Relaxed surfaces of Mn5Rh (Cmmm)

Miller indices refer to the conventional cell with roughly a = 3.8 Å, b = 11.3 Å, c = 3.9 Å. A slab's termination, or an adsorbate's site, needn't be the most stable one. Unless it was free, the lattice is the bulk crystal's, which may come from another functional.

A (131) slab with Mn12 beyond the crystal's formula (27 Mn and 3 Rh atoms, net moment 25.4 μB), relaxed in r2SCAN:
30
Lattice="5.4376 0 0 -1.3943 7.0427 0 0 0 23.2697" pbc="T T F"
Mn 0.016 1.545 7.055
Mn 2.684 1.505 7.115
Mn 4.077 3.8 7.179
Mn 1.355 3.867 7.165
Mn 2.762 6.175 7.195
Mn 0.022 6.261 7.22
Mn 1.336 2.278 9.371
Mn 4.042 2.326 9.4
Mn -0.006 4.691 9.418
Mn 2.701 4.728 9.449
Mn -1.386 7.025 9.428
Rh 1.326 7.037 9.411
Mn 4.096 0.728 11.61
Mn 1.38 0.754 11.622
Mn 2.71 3.14 11.647
Mn 1.348 5.468 11.635
Rh 4.067 5.468 11.635
Mn -0.006 3.166 11.66
Mn 4.081 3.912 13.841
Mn -0.006 6.209 13.821
Mn 0.048 1.568 13.869
Mn 2.754 1.616 13.899
Rh 1.369 3.9 13.859
Mn 2.702 6.246 13.852
Mn 2.673 4.676 16.05
Mn 2.735 0.027 16.105
Mn 0.013 0.094 16.09
Mn -0.067 4.762 16.075
Mn 4.074 2.349 16.215
Mn 1.406 2.389 16.155

A (131) slab with Mn36 beyond the crystal's formula (56 Mn and 4 Rh atoms, net moment 47 μB), relaxed in r2SCAN:
60
Lattice="5.4376 0 0 -2.7886 14.0854 0 0 0 25.4863" pbc="T T F"
Mn 1.794 4.213 7.207
Mn 4.526 4.449 7.162
Mn 3.088 6.734 7.287
Mn 0.353 6.799 7.418
Mn 1.749 9.132 7.608
Mn -0.987 9.17 7.628
Mn -1.492 11.76 8.648
Mn 1.253 11.843 8.675
Mn 5.288 0.142 8.829
Mn 2.631 0.19 8.758
Mn 3.919 2.572 9.039
Mn 1.195 2.502 9.088
Mn 0.054 4.933 9.481
Mn 2.794 4.973 9.47
Mn -1.366 7.331 9.738
Mn 1.357 7.354 9.72
Mn -0.03 9.744 9.954
Mn 2.658 9.78 9.975
Mn -0.051 12.381 10.895
Rh 2.677 12.468 10.943
Mn 4.041 0.715 11.124
Mn 1.307 0.743 11.184
Mn 2.669 3.168 11.437
Mn -0.056 3.213 11.498
Mn 1.397 5.583 11.755
Rh 4.081 5.571 11.763
Mn 2.806 7.935 12.017
Mn 0.055 7.969 11.986
Mn -1.379 10.413 12.275
Mn 1.362 10.389 12.291
Mn -1.41 13.035 13.211
Mn 1.287 13.059 13.195
Mn -0.055 1.394 13.5
Mn 2.631 1.428 13.469
Rh 1.357 3.791 13.723
Mn 4.041 3.779 13.732
Mn 0.056 6.15 13.988
Mn 2.769 6.194 14.049
Mn -1.307 8.62 14.302
Mn 1.397 8.647 14.362
Rh -0.028 10.98 14.543
Mn 2.7 11.067 14.591
Mn -0.009 13.668 15.511
Mn 2.679 13.704 15.533
Mn 1.366 2.031 15.748
Mn 4.081 2.009 15.767
Mn -0.054 4.43 16.005
Mn 2.643 4.39 16.017
Mn 1.518 6.79 16.448
Mn -1.195 6.861 16.398
Mn 0.15 9.22 16.657
Mn 2.807 9.173 16.729
Mn 1.397 11.605 16.811
Mn -1.296 11.688 16.838
Mn 0.987 0.192 17.858
Mn 3.688 0.23 17.878
Mn -0.353 2.564 18.068
Mn 2.35 2.629 18.199
Mn 0.912 4.914 18.324
Mn 3.644 5.149 18.279

A (131) slab with Mn30 beyond the crystal's formula (60 Mn and 6 Rh atoms, net moment 43.7 μB), relaxed in r2SCAN:
66
Lattice="5.4376 0 0 -2.7886 14.0854 0 0 0 25.4863" pbc="T T F"
Mn 4.107 0.868 7.021
Mn -0.148 3.259 7.093
Mn 4.075 5.602 7.143
Mn 1.398 0.93 7.153
Mn 2.511 3.388 7.162
Mn 0.151 12.267 7.175
Mn 2.844 12.753 7.181
Mn 1.306 5.879 7.319
Mn 2.517 10.247 7.328
Mn -0.095 9.313 9.022
Mn -0.091 13.998 9.244
Mn 1.319 2.336 9.346
Mn 4.018 2.317 9.321
Mn 0.048 4.688 9.384
Mn -1.396 11.63 9.357
Mn 1.413 11.622 9.428
Mn 2.579 14.02 9.38
Mn 2.789 4.743 9.457
Mn 4.046 7.006 9.46
Rh 1.338 7.08 9.523
Mn 2.659 9.279 9.698
Mn 4.111 0.718 11.561
Mn 1.368 0.764 11.555
Mn 2.716 3.137 11.587
Mn -0.016 3.155 11.62
Mn 1.348 5.477 11.649
Mn -0.006 7.83 11.637
Mn -0.062 12.506 11.575
Rh 2.676 12.488 11.589
Rh 4.074 5.473 11.679
Mn 2.736 7.746 11.717
Mn -1.355 10.194 11.689
Mn 1.304 10.218 11.747
Mn 1.345 13.23 13.74
Mn 0.006 1.532 13.85
Mn 2.701 1.617 13.769
Rh 1.364 3.89 13.807
Mn 4.09 3.886 13.837
Mn -1.433 13.254 13.797
Mn 0.016 6.207 13.866
Mn 2.721 6.226 13.899
Mn -1.368 8.598 13.932
Mn 1.327 8.645 13.925
Mn 2.711 10.942 13.911
Rh -0.027 10.96 13.898
Mn 2.778 0.084 15.788
Rh 4.1 2.282 15.963
Mn 1.392 2.357 16.026
Mn 2.649 4.62 16.029
Mn -0.048 4.675 16.103
Mn -1.319 7.026 16.14
Mn 0.07 9.428 16.106
Mn -1.392 11.818 16.13
Mn 1.236 11.826 16.058
Mn 1.419 7.046 16.165
Mn 2.74 9.45 16.242
Mn 0.095 0.05 16.465
Mn 4.132 3.484 18.168
Mn 0.132 13.201 18.158
Mn 1.363 3.761 18.344
Mn 2.927 5.975 18.324
Mn -1.398 8.432 18.334
Mn -0.195 10.695 18.305
Mn 2.498 11.181 18.311
Mn 0.148 6.103 18.393
Mn 1.331 8.495 18.466

A (131) slab (25 Mn and 5 Rh atoms, net moment 18.4 μB), relaxed in r2SCAN:
30
Lattice="5.4376 0 0 -1.3943 7.0427 0 0 0 23.2697" pbc="T T F"
Mn 2.643 1.467 7.128
Mn 1.267 3.817 7.075
Mn 4.025 3.761 7.116
Mn 2.768 6.19 7.148
Mn -0.005 6.232 7.245
Rh -0.049 1.515 7.339
Mn 1.351 2.291 9.372
Mn 4.042 2.331 9.398
Mn 0 4.696 9.408
Mn 2.708 4.748 9.423
Rh 1.33 7.037 9.413
Mn 4.039 7.027 9.441
Mn 4.095 0.727 11.613
Mn 1.385 0.754 11.633
Mn 2.705 3.14 11.637
Mn 1.348 5.468 11.635
Rh 4.067 5.468 11.635
Mn -0.005 3.167 11.656
Mn 4.094 3.909 13.829
Mn -0.013 6.188 13.847
Mn 0.048 1.563 13.871
Mn 2.739 1.603 13.898
Rh 1.365 3.9 13.857
Mn 2.696 6.241 13.862
Rh 4.138 2.379 15.931
Mn 2.701 4.705 16.025
Mn 1.447 2.428 16.141
Mn -0.073 4.747 16.122
Mn 0.065 0.133 16.154
Mn 2.822 0.077 16.194

A (131) slab with Mn14 beyond the crystal's formula (54 Mn and 8 Rh atoms, net moment 33.6 μB), relaxed in r2SCAN:
62
Lattice="8.1208 0 0 2.7061 9.4314 0 0 0 27.7028" pbc="T T F"
Mn 7.07 5.22 7.5
Mn 9.441 7.012 9.238
Mn 1.256 2.358 9.35
Mn 6.679 2.515 9.339
Mn 5.216 4.762 9.348
Mn 6.652 7.082 9.348
Mn 5.243 9.37 9.345
Mn 7.978 0.011 9.412
Mn 3.998 2.261 9.37
Mn 8.057 9.353 9.44
Mn 2.619 4.646 9.464
Mn 8.12 4.69 9.58
Rh 3.966 7.081 9.568
Mn 5.421 1.527 11.602
Mn 8.086 1.497 11.616
Mn 2.76 1.554 11.646
Rh 4.051 3.893 11.615
Mn 2.652 6.235 11.612
Mn 5.358 6.219 11.595
Mn 8.158 6.274 11.631
Mn 4.041 8.613 11.64
Rh 9.466 8.605 11.617
Mn 1.345 3.835 11.692
Mn 6.746 3.907 11.657
Mn 6.784 8.6 11.651
Rh 4.063 0.741 13.846
Mn 6.743 0.723 13.825
Mn 5.38 3.086 13.8
Mn 4.04 5.451 13.83
Mn 2.664 7.802 13.817
Mn 1.372 0.764 13.872
Mn 2.706 3.108 13.851
Mn 8.153 3.129 13.903
Mn 6.79 5.492 13.878
Rh 9.47 5.474 13.857
Mn 5.455 7.845 13.886
Mn 8.12 7.823 13.851
Mn 6.787 2.309 16.046
Mn 4.067 2.38 16.011
Rh 1.361 2.322 16.087
Mn 2.652 4.661 16.056
Mn 5.447 4.718 16.087
Mn 8.112 4.688 16.101
Mn 4.078 7.034 16.062
Rh 6.774 7.042 16.086
Mn 9.455 7.046 16.051
Mn 2.76 9.428 16.107
Mn 5.467 9.412 16.091
Mn 8.081 9.373 16.072
Mn 5.413 1.525 18.123
Rh 4.152 8.565 18.134
Mn 2.793 1.57 18.239
Mn 1.414 3.955 18.333
Mn 5.556 6.205 18.291
Mn 8.182 6.294 18.263
Mn 8.317 1.454 18.355
Mn 6.854 3.701 18.363
Mn 4.156 3.858 18.353
Mn 2.876 6.277 18.358
Mn 9.588 8.565 18.355
Mn 6.798 8.635 18.465
Mn 6.463 0.996 20.203

A (131) slab with Mn2 beyond the crystal's formula (52 Mn and 10 Rh atoms, net moment 27 μB), relaxed in r2SCAN:
62
Lattice="5.4376 0 0 -2.7886 14.0854 0 0 0 27.7028" pbc="T T F"
Mn 3.197 11.239 7.433
Mn 2.523 9.333 9.235
Mn 2.615 13.917 9.221
Mn 1.319 2.176 9.305
Mn 4.005 2.22 9.295
Mn 3.946 6.96 9.333
Mn -0.152 9.297 9.259
Mn 0.035 4.626 9.36
Mn 2.702 4.669 9.463
Rh 1.247 6.997 9.54
Mn 1.291 11.718 9.497
Rh -0.11 14.007 9.54
Mn -1.323 11.665 9.601
Mn 1.334 0.748 11.576
Mn 4.101 0.707 11.552
Mn 2.742 3.123 11.625
Mn 0.014 3.175 11.63
Rh 4.066 5.47 11.626
Mn -0.052 7.803 11.587
Mn 2.693 7.762 11.562
Mn 1.352 10.161 11.615
Mn 1.334 5.461 11.652
Mn -1.373 10.188 11.683
Mn -0.02 12.516 11.722
Rh 2.685 12.503 11.658
Mn 0.028 1.568 13.848
Mn -0.009 6.199 13.837
Mn -1.401 8.586 13.825
Mn 2.751 1.589 13.866
Rh 1.371 3.894 13.851
Mn 4.09 3.894 13.851
Mn 2.714 6.22 13.854
Mn 1.339 8.628 13.853
Rh -0.023 10.937 13.851
Mn 2.696 10.937 13.851
Mn -1.385 13.245 13.85
Mn 1.354 13.288 13.878
Mn -0.027 9.357 15.981
Rh 2.706 9.371 16.045
Mn 1.327 11.685 16.02
Mn 0.049 0.026 16.141
Mn 1.408 2.328 16.051
Rh 4.113 2.318 16.076
Mn 2.729 4.613 16.072
Mn 0 4.665 16.078
Mn 1.408 7.041 16.127
Mn -1.399 11.713 16.088
Mn 0.005 14.071 16.116
Mn -1.359 7.081 16.151
Mn 1.277 10.209 18.101
Rh 1.495 0.792 18.163
Mn 0.04 3.119 18.239
Rh 0.063 7.867 18.163
Mn -1.337 10.155 18.206
Mn 2.708 3.162 18.342
Mn 4.234 0.828 18.37
Mn 1.423 5.612 18.398
Mn 4.175 5.568 18.407
Mn 0.106 12.577 18.444
Mn 2.776 7.957 18.482
Mn 2.869 12.54 18.467
Mn 2.194 10.635 20.27

A (131) slab with Mn3Rh beyond the crystal's formula (48 Mn and 10 Rh atoms, net moment 28.5 μB), relaxed in r2SCAN:
58
Lattice="5.4376 0 0 -2.7886 14.0854 0 0 0 23.2697" pbc="T T F"
Mn 2.654 1.426 7.104
Mn -0.01 10.809 7.104
Mn 2.711 10.761 7.129
Mn 1.431 13.201 7.141
Mn 4.099 3.686 7.166
Mn 1.358 3.833 7.152
Mn 1.466 8.375 7.215
Mn -1.341 13.228 7.231
Rh -0.014 1.482 7.318
Mn -0.098 6.243 7.292
Rh -1.249 8.591 7.375
Mn 1.375 2.281 9.363
Mn 4.065 2.3 9.384
Mn -0.042 4.681 9.414
Mn 2.671 4.763 9.382
Mn 3.92 6.998 9.392
Mn -0.021 9.347 9.422
Mn 2.675 9.388 9.45
Mn -1.363 11.736 9.41
Mn 1.349 11.782 9.423
Mn -2.753 14.056 9.426
Rh -0.029 14.065 9.395
Rh 1.231 7.032 9.468
Mn 4.113 0.718 11.592
Mn 1.401 0.751 11.609
Mn 2.759 3.132 11.632
Mn 0.026 3.161 11.646
Mn 1.348 5.468 11.635
Rh 4.067 5.468 11.635
Mn -0.063 7.804 11.638
Mn 2.669 7.776 11.624
Mn -0.047 12.511 11.635
Rh 2.672 12.511 11.635
Mn -1.417 10.219 11.678
Mn 1.294 10.186 11.661
Mn 0.021 1.548 13.82
Mn 2.716 1.59 13.847
Rh 1.464 3.905 13.802
Mn 2.66 10.966 13.844
Mn -1.442 13.24 13.847
Mn 4.213 3.939 13.878
Mn 0.025 6.174 13.888
Mn 2.738 6.256 13.855
Mn -1.37 8.637 13.885
Mn 1.321 8.656 13.907
Rh -0.064 10.958 13.874
Mn 1.27 13.286 13.859
Rh 3.944 2.345 15.895
Mn 2.794 4.694 15.977
Rh 2.71 9.455 15.952
Mn 1.248 11.795 16.039
Mn -0.016 0.176 16.14
Mn 1.229 2.562 16.054
Mn 1.338 7.104 16.118
Mn -1.404 7.251 16.103
Mn -1.524 11.821 16.129
Mn 2.706 0.127 16.166
Mn 0.042 9.511 16.166
